Computed properties of LuScSe4 (P4/nmm)

LuScSe4 was built from LaSe2 (Pma2; itself a constructed crystal) by replacing La by Lu, then making a 2 + 2 superlattice of Lu and Sc (001) planes.

VASP relaxed the cell in r2SCAN, with PBE PAW potentials (Sc_sv, Se, Lu), a 500 eV cutoff, Gaussian smearing of 0.1 eV. A copy was also relaxed with PBEsol (VASP) and the machine-learned potential PET-OMat-S.

Computing times, on virtual CPUs of a shared Intel Xeon server
Method | k-points | One run
r2SCAN (VASP) | 9×9×2 | 2.7 min on 6 CPUs
PBEsol (VASP) | 9×9×2 | 3.8 min on 2 CPUs
HSE06 (VASP) | 8×8×2 | 37 min on 16 CPUs
PET-OMat-S | n/a | under 1 s on 1 CPU
One run is the wall time to compute the 12-atom cell from scratch, at fixed geometry with those k-points, plus any analysis of its bands, orbitals and charges, which differs between methods. HSE06 (VASP) takes its exact exchange from every second k-point along each axis.

A machine-learned potential finds that this structure, once disturbed, distorts and gains at least 8 meV per atom. The density of states is a broadened average over interpolated bands, and can be 20% or more from the value at the Fermi level itself.

The crystal is tetragonal (P4/nmm). Its primitive cell in extended XYZ format, in Å:
12
Lattice="3.9816 0 0 0 3.9816 0 0 0 16.0522" pbc="T T T"
Se 0 0 2.859
Se 0 0 10.819
Se 0 1.991 5.906
Se 0 1.991 13.748
Se 1.991 1.991 0.743
Se 1.991 1.991 8.835
Se 1.991 0 5.906
Se 1.991 0 13.748
Sc 0 0 8.048
Sc 1.991 1.991 11.607
Lu 0 0 15.984
Lu 1.991 1.991 3.67

At 0 K, PET-OMat-S finds almost no stiffness against one strain.

Method | Formation energy (eV/atom) | Volume per atom (Å³) | Density of states within 0.4 eV of E_F (states/eV per atom)
r2SCAN | −1.545 | 21.21 | 0.15
PBEsol | −1.420 | 20.46 | 0.17
PET-OMat-S | −1.359 | 21.26 | n/a

It has no band gap in r2SCAN, and the states at the Fermi level are mainly Se p. It has none in HSE06 either.